Relaxed structures: P6222 TaGe2(0001) on P-3c1 Mg4Nb2O9(0001)

1 cell of TaGe2(0001) on 1 of Mg4Nb2O9(0001), with [2-1-10] along [11-20]; the film is strained by +3.8% and +3.8% in the plane and −1.7% along its normal. The learned potential PET-MAD placed the film on the substrate, for up to three pairs of terminations. DFT then relaxed up to 6 Å on each side of the interface, with the rest of the substrate held and the rest of the film rigid, and the same atoms of each slab alone.

The interface (12 Ge, 12 Mg, 6 Nb, 27 O and 6 Ta atoms), relaxed in r2SCAN+rVV10:
63
Lattice="5.1378 0 0 -2.5689 4.4495 0 0 0 46.08" pbc="T T F"
Mg -0.002 2.964 6.655
O 1.679 0.129 7.004
O 4.184 1.386 7.001
O 1.841 2.925 7.005
Nb 2.567 4.447 7.818
Mg 2.568 1.481 8.389
O 0.744 1.305 9.317
O -1.814 3.15 9.32
O 1.064 4.442 9.318
Mg -0.001 2.966 10.183
Nb 0 0 10.826
O -0.747 1.55 11.638
O 1.6 3.028 11.638
O -0.853 4.321 11.638
Mg 2.569 1.483 12.587
Mg 0 2.966 13.043
O 3.422 0.128 13.991
O 0.969 1.422 13.991
O 3.316 2.9 13.991
Nb 0 0 14.791
Mg 2.569 1.483 15.482
O 1.491 0 16.3
O -0.746 1.291 16.3
O 1.823 3.158 16.3
Mg 0 2.966 17.117
Nb 0 0 17.808
O 0.747 1.55 18.608
O -1.6 3.028 18.608
O 0.853 4.321 18.608
Mg 2.569 1.483 19.556
Mg 0 2.966 20.012
O 1.716 0.128 20.961
O 4.169 1.422 20.961
O 1.822 2.9 20.961
Nb 2.563 4.441 21.768
Mg 2.568 1.497 22.438
O 1.026 4.439 23.199
O 0.777 1.256 23.318
O -1.848 3.203 23.302
Mg -0.016 2.925 24.021
Nb 5.025 0.064 24.806
O 4.115 1.585 25.316
O 1.43 3.1 25.419
O 1.22 0.042 26.268
Mg 2.428 1.675 26.28
Ge 1.087 2.883 28.424
Ta -1.386 4.298 28.383
Ge 3.905 1.337 28.455
Ge 2.464 0.645 30.571
Ge 2.463 3.51 30.587
Ta -0.094 2.085 30.737
Ta 1.179 4.311 32.835
Ge 1.232 1.337 32.871
Ge -1.433 2.824 32.871
Ge 3.745 1.339 35.082
Ge 1.188 2.822 35.078
Ta -1.385 4.306 35.076
Ge 2.431 0.62 37.234
Ge 2.503 3.548 37.23
Ta -0.107 2.078 37.309
Ta 1.196 4.324 39.265
Ge 1.258 1.265 39.51
Ge -1.444 2.974 39.51

The slab of P-3c1 Mg4Nb2O9(0001) alone (12 Mg, 6 Nb and 27 O atoms), relaxed in r2SCAN+rVV10:
45
Lattice="5.1378 0 0 -2.5689 4.4495 0 0 0 33.6" pbc="T T F"
Mg -0.002 2.964 7.158
O 1.679 0.129 7.506
O 4.184 1.386 7.503
O 1.841 2.925 7.507
Nb 2.567 4.447 8.321
Mg 2.568 1.481 8.892
O 0.744 1.305 9.819
O -1.814 3.15 9.822
O 1.064 4.442 9.82
Mg -0.001 2.966 10.686
Nb 0 0 11.329
O -0.747 1.55 12.141
O 1.6 3.028 12.141
O -0.853 4.321 12.141
Mg 2.569 1.483 13.089
Mg 0 2.966 13.545
O 3.422 0.128 14.494
O 0.969 1.422 14.494
O 3.316 2.9 14.494
Nb 0 0 15.294
Mg 2.569 1.483 15.985
O 1.491 0 16.802
O -0.746 1.291 16.802
O 1.823 3.158 16.802
Mg 0 2.966 17.619
Nb 0 0 18.311
O 0.747 1.55 19.11
O -1.6 3.028 19.11
O 0.853 4.321 19.11
Mg 2.569 1.483 20.059
Mg 0 2.966 20.515
O 1.716 0.128 21.464
O 4.169 1.422 21.464
O 1.822 2.9 21.464
Nb 0 0 22.277
Mg 2.568 1.484 22.915
O 3.629 0.008 23.782
O 0.759 1.304 23.782
O 3.315 3.14 23.783
Mg -0.001 2.968 24.726
Nb -0.002 0.002 25.277
O -0.722 1.52 26.095
O 1.613 3.069 26.096
O -0.896 4.317 26.096
Mg 2.567 1.485 26.397

The strained slab of P6222 TaGe2(0001) alone (12 Ge and 6 Ta atoms), relaxed in r2SCAN+rVV10:
18
Lattice="5.1378 0 0 -2.5689 4.4495 0 0 0 25.6" pbc="T T F"
Ge 3.685 1.259 7.126
Ge 1.245 2.987 7.128
Ta -1.389 4.35 7.455
Ta -0.102 2.12 9.44
Ge 2.52 0.705 9.451
Ge 2.413 3.537 9.45
Ge 1.188 1.374 11.666
Ge -1.392 2.866 11.667
Ta 1.183 4.345 11.693
Ge 3.745 1.379 13.905
Ge 1.188 2.862 13.902
Ta -1.385 4.346 13.899
Ge 2.431 0.659 16.058
Ta -0.107 2.118 16.132
Ge 2.503 3.587 16.053
Ta 1.196 4.363 18.088
Ge 1.258 1.304 18.334
Ge -1.444 3.013 18.333
